Relaxed structures: P6422 TaSi2(0001) on Fm-3m Cu(111)

4 cells of TaSi2(0001) on 13 of Cu(111), with [11-20] along [3-41]; the film is strained by −4.5% and −4.5% in the plane and +2.2% along its normal. The learned potential PET-MAD placed the film on the substrate, for up to three pairs of terminations. DFT then relaxed up to 6 Å on each side of the interface, with the rest of the substrate held and the rest of the film rigid, and the same atoms of each slab alone.

The interface (78 Cu, 48 Si and 24 Ta atoms), relaxed in r2SCAN+rVV10:
150
Lattice="-2.5239 8.7432 0 -6.3098 -6.5574 0 0 0 38.4" pbc="T T F"
Cu -6.309 -3.648 7.431
Cu -3.785 -3.648 7.431
Cu -7.571 -1.462 7.431
Cu -5.047 -1.462 7.431
Cu -2.523 -1.462 7.431
Cu -6.309 0.724 7.431
Cu -3.785 0.724 7.431
Cu -1.261 0.724 7.431
Cu -7.571 2.909 7.431
Cu -5.047 2.909 7.431
Cu -2.523 2.909 7.431
Cu -3.785 5.095 7.431
Cu -2.523 7.281 7.431
Cu -6.31 -5.106 9.459
Cu -5.048 -2.92 9.459
Cu -6.31 -0.734 9.459
Cu -3.786 -0.734 9.459
Cu -1.262 -0.734 9.459
Cu -7.572 1.452 9.459
Cu -5.048 1.452 9.459
Cu -2.524 1.452 9.459
Cu -6.31 3.638 9.459
Cu -3.786 3.638 9.459
Cu -1.262 3.638 9.459
Cu -5.048 5.823 9.459
Cu -2.524 5.823 9.459
Cu -5.043 -4.369 11.491
Cu -6.305 -2.184 11.491
Cu -3.781 -2.184 11.491
Cu -7.567 0.002 11.491
Cu -5.043 0.002 11.491
Cu -2.519 0.002 11.491
Cu -8.829 2.188 11.491
Cu -6.305 2.188 11.491
Cu -3.781 2.188 11.491
Cu -1.257 2.188 11.491
Cu -5.043 4.374 11.491
Cu -2.519 4.374 11.491
Cu -3.781 6.559 11.491
Cu -3.806 -3.643 13.53
Cu -7.544 -1.449 13.53
Cu -2.518 -1.44 13.533
Cu -6.307 0.734 13.536
Cu -3.775 0.745 13.547
Cu -1.26 0.765 13.524
Cu -5.047 2.931 13.541
Cu -3.784 5.109 13.535
Cu -2.524 7.29 13.54
Cu -6.305 -3.632 13.551
Cu -5.034 -1.44 13.562
Cu -7.573 2.915 13.556
Cu -2.532 2.934 13.559
Cu -1.241 -0.637 15.541
Cu -5.109 5.835 15.527
Cu -2.474 5.793 15.541
Cu -6.295 -5.084 15.608
Cu -5.04 -2.87 15.62
Cu -6.291 -0.705 15.633
Cu -3.739 -0.687 15.615
Cu -7.577 1.423 15.603
Cu -5.045 1.475 15.558
Cu -2.518 1.5 15.619
Cu -6.317 3.649 15.604
Cu -3.819 3.688 15.629
Cu -1.263 3.663 15.593
Cu -3.785 6.573 17.328
Cu -5.05 -4.308 17.614
Cu -6.351 -2.196 17.645
Cu -5.012 0.048 17.635
Cu -6.298 2.162 17.598
Cu -3.826 2.177 17.623
Cu -1.219 2.219 17.63
Cu -2.35 0.078 17.746
Cu -8.709 2.087 17.748
Cu -5.173 4.51 17.737
Cu -3.727 -2 17.775
Cu -7.628 -0.155 17.768
Cu -2.689 4.323 17.762
Si -6.296 -3.628 19.689
Si -5.059 1.479 19.68
Si -3.188 -0.386 19.848
Ta -3.78 6.58 19.809
Si -3.836 -2.965 19.898
Si -0.676 0.434 19.883
Si -7.513 0.815 19.898
Si -4.37 3.977 19.878
Si -1.856 4.798 19.858
Ta -5.676 -1.076 19.965
Ta -2.524 2.204 19.974
Ta -6.938 3.296 19.954
Si -5.418 -4.551 22.122
Ta -7.254 -2.714 22.099
Si -4.673 -1.974 22.134
Si -2.244 -1.284 22.079
Si -6.679 -0.174 22.134
Ta -4.099 0.566 22.096
Si -1.521 1.308 22.128
Si -5.933 2.404 22.122
Si -3.521 3.102 22.127
Si -2.798 5.694 22.081
Ta -8.517 1.661 22.152
Ta -5.358 4.934 22.151
Si -5.705 -5.771 24.347
Si -2.549 -2.493 24.349
Si -6.964 -1.408 24.329
Si -4.386 -0.74 24.329
Si -3.809 1.87 24.334
Si -1.231 2.539 24.336
Si -5.645 3.624 24.347
Ta -5.04 -3.259 24.368
Ta -1.89 0.018 24.356
Ta -6.31 1.111 24.367
Ta -3.151 4.392 24.356
Si -2.492 6.903 24.35
Si -6.312 -3.674 26.584
Si -3.776 -2.845 26.582
Ta -5.675 -1.074 26.581
Si -3.158 -0.395 26.584
Si -0.621 0.434 26.582
Si -7.575 0.697 26.584
Si -5.038 1.527 26.582
Ta -2.521 2.205 26.581
Ta -6.937 3.298 26.581
Si -4.42 3.976 26.584
Si -1.883 4.806 26.582
Ta -3.782 6.576 26.581
Si -5.408 -4.55 28.79
Ta -7.252 -2.714 28.789
Si -4.677 -1.973 28.787
Si -2.253 -1.271 28.79
Si -6.67 -0.179 28.79
Ta -4.097 0.565 28.789
Si -1.522 1.305 28.787
Ta -8.514 1.658 28.789
Si -5.939 2.398 28.787
Si -3.515 3.1 28.79
Ta -5.359 4.936 28.789
Si -2.784 5.677 28.787
Ta -5.042 -3.264 30.95
Si -4.421 -0.735 31.049
Ta -1.887 0.015 30.95
Ta -6.304 1.108 30.95
Si -1.266 2.543 31.049
Si -5.683 3.636 31.049
Ta -3.149 4.387 30.95
Si -2.528 6.915 31.049
Si -5.666 -5.79 31.054
Si -2.511 -2.511 31.054
Si -6.928 -1.418 31.054
Si -3.773 1.861 31.054

The strained slab of P6422 TaSi2(0001) alone (48 Si and 24 Ta atoms), relaxed in r2SCAN+rVV10:
72
Lattice="-2.5239 8.7432 0 -6.3098 -6.5574 0 0 0 25.6" pbc="T T F"
Si -6.317 -3.614 7.144
Si -3.762 -2.91 7.144
Si -3.168 -0.329 7.142
Si -0.608 0.375 7.145
Si -7.588 0.751 7.144
Si -5.015 1.466 7.14
Si -4.433 4.036 7.143
Si -1.866 4.752 7.142
Ta -5.671 -1.073 7.317
Ta -2.514 2.212 7.317
Ta -6.936 3.291 7.316
Ta -3.783 6.578 7.316
Si -5.415 -4.553 9.45
Ta -7.25 -2.713 9.453
Si -4.668 -1.966 9.452
Si -2.261 -1.274 9.451
Si -6.677 -0.182 9.451
Ta -4.095 0.566 9.454
Si -1.514 1.313 9.451
Ta -8.513 1.658 9.454
Si -5.93 2.405 9.452
Si -3.523 3.098 9.452
Ta -5.358 4.937 9.454
Si -2.776 5.685 9.451
Si -5.698 -5.778 11.671
Ta -5.042 -3.26 11.691
Si -2.543 -2.499 11.672
Si -6.96 -1.406 11.671
Si -4.386 -0.741 11.672
Ta -1.887 0.019 11.691
Ta -6.304 1.112 11.691
Si -3.805 1.873 11.672
Si -1.231 2.538 11.672
Si -5.648 3.63 11.672
Ta -3.149 4.391 11.691
Si -2.493 6.909 11.672
Si -6.31 -3.673 13.915
Si -3.773 -2.844 13.913
Ta -5.673 -1.073 13.912
Si -3.155 -0.395 13.915
Si -0.619 0.435 13.913
Si -7.572 0.698 13.915
Si -5.035 1.528 13.913
Ta -2.518 2.205 13.912
Ta -6.935 3.298 13.912
Si -4.417 3.977 13.915
Si -1.88 4.806 13.913
Ta -3.78 6.577 13.912
Si -5.406 -4.549 16.121
Ta -7.25 -2.713 16.12
Si -4.674 -1.973 16.118
Si -2.251 -1.271 16.121
Si -6.668 -0.178 16.121
Ta -4.095 0.565 16.12
Si -1.519 1.306 16.118
Ta -8.512 1.658 16.12
Si -5.936 2.399 16.118
Si -3.513 3.101 16.121
Ta -5.357 4.937 16.12
Si -2.781 5.678 16.118
Ta -5.04 -3.263 18.281
Ta -1.885 0.016 18.281
Ta -6.302 1.109 18.281
Ta -3.147 4.387 18.281
Si -5.663 -5.789 18.385
Si -2.508 -2.51 18.385
Si -6.925 -1.417 18.385
Si -4.419 -0.735 18.38
Si -3.77 1.861 18.385
Si -1.264 2.544 18.38
Si -5.681 3.637 18.38
Si -2.526 6.916 18.38
